Relaxed crystal structures

SrPb2P2 (P63/mmc), relaxed in r2SCAN+rVV10:
{"group": "P6_3/mmc", "cell": {"a": 4.123, "c": 21.3}, "sites": [["Sr", "2a", 0, 0, 0], ["Pb", "4f", "1/3", "2/3", 0.1566], ["P", "4f", "1/3", "2/3", 0.5897]]}

BaZn2P2 (I4/mmm), relaxed in r2SCAN+rVV10:
{"group": "I4/mmm", "cell": {"a": 3.984, "c": 13.195}, "sites": [["Ba", "2a", 0, 0, 0], ["Zn", "4d", 0, 0.5, 0.25], ["P", "4e", 0, 0, 0.3593]]}

ZrCu2P2 (P-3m1), relaxed in r2SCAN+rVV10:
{"group": "P-3m1", "cell": {"a": 3.788, "c": 6.144}, "sites": [["Zr", "1a", 0, 0, 0], ["Cu", "2d", "1/3", "2/3", 0.6383], ["P", "2d", "1/3", "2/3", 0.2522]]}

Ba2CdP2 (Cmc21), relaxed in r2SCAN+rVV10:
{"group": "Cmc2_1", "cell": {"a": 4.477, "b": 16.997, "c": 7.951}, "sites": [["Ba", "4a", 0, 0.2966, 0.555], ["Ba", "4a", 0, 0.4583, 0.2205], ["Cd", "4a", 0, 0.0946, 0.3664], ["P", "4a", 0, 0.0576, 0.024], ["P", "4a", 0, 0.3289, 0.9433]]}

BaCd2P2 (I4/mmm), relaxed in r2SCAN+rVV10:
{"group": "I4/mmm", "cell": {"a": 4.237, "c": 13.639}, "sites": [["Ba", "2a", 0, 0, 0], ["Cd", "4d", 0, 0.5, 0.25], ["P", "4e", 0, 0, 0.3715]]}

RaCd2P2 (I4/mmm), relaxed in r2SCAN+rVV10:
{"group": "I4/mmm", "cell": {"a": 4.279, "c": 13.842}, "sites": [["Ra", "2a", 0, 0, 0], ["Cd", "4d", 0, 0.5, 0.25], ["P", "4e", 0, 0, 0.3679]]}

SrBe2P2 (I4/mmm), relaxed in r2SCAN+rVV10:
{"group": "I4/mmm", "cell": {"a": 3.665, "c": 12.42}, "sites": [["Sr", "2a", 0, 0, 0], ["Be", "4d", 0, 0.5, 0.25], ["P", "4e", 0, 0, 0.3517]]}
